Relaxed surfaces of As2Ga4O9 (Pmc21)

Miller indices refer to the conventional cell with roughly a = 5.8 Å, b = 15.8 Å, c = 8.0 Å. A slab's termination, or an adsorbate's site, needn't be the most stable one. Unless it was free, the lattice is the bulk crystal's, which may come from another functional.

A (010) slab (8 As, 16 Ga and 36 O atoms), relaxed in r2SCAN:
60
Lattice="5.7827 0 0 0 7.9512 0 0 0 30.7816" pbc="T T F"
As 2.891 6.069 6.905
O 1.592 7.087 7.414
O 4.191 7.087 7.414
Ga 0 6.838 8.265
O 2.891 4.843 8.428
O 0 4.944 8.523
Ga 1.436 4.079 9.417
Ga 4.347 4.079 9.417
O 0 7.861 9.756
O 0 2.984 10.062
O 2.891 3.097 10.218
As 2.891 6.657 10.746
Ga 0 1.3 10.855
O 1.461 5.436 10.887
O 4.321 5.436 10.887
Ga 2.891 2.559 12.01
O 1.431 1.39 12.096
O 4.351 1.39 12.096
As 0 5.358 12.063
O 0 7.074 12.396
O 2.891 6.916 12.486
O 2.891 3.823 13.306
Ga 1.468 7.934 13.404
Ga 4.315 7.934 13.404
O 2.891 0.657 14.438
O 0 0.633 14.527
Ga 2.891 5.086 14.556
O 1.343 6.207 14.565
O 4.44 6.207 14.565
As 0 2.379 14.998
As 0 6.354 15.784
Ga 2.891 1.11 16.225
O 1.343 2.231 16.217
O 4.44 2.231 16.217
O 0 4.608 16.254
O 2.891 4.633 16.344
Ga 1.468 3.958 17.378
Ga 4.315 3.958 17.378
O 2.891 7.799 17.476
O 2.891 2.94 18.296
O 0 3.098 18.386
As 0 1.383 18.719
O 1.431 5.366 18.686
O 4.351 5.366 18.686
Ga 2.891 6.534 18.772
O 1.461 1.46 19.894
O 4.321 1.46 19.894
Ga 0 5.275 19.926
As 2.891 2.682 20.036
O 2.891 7.073 20.564
O 0 6.96 20.719
O 0 3.886 21.025
Ga 1.436 0.104 21.365
Ga 4.347 0.104 21.365
O 0 0.968 22.258
O 2.891 0.867 22.354
Ga 0 2.863 22.517
O 1.592 3.111 23.367
O 4.191 3.111 23.367
As 2.891 2.093 23.877
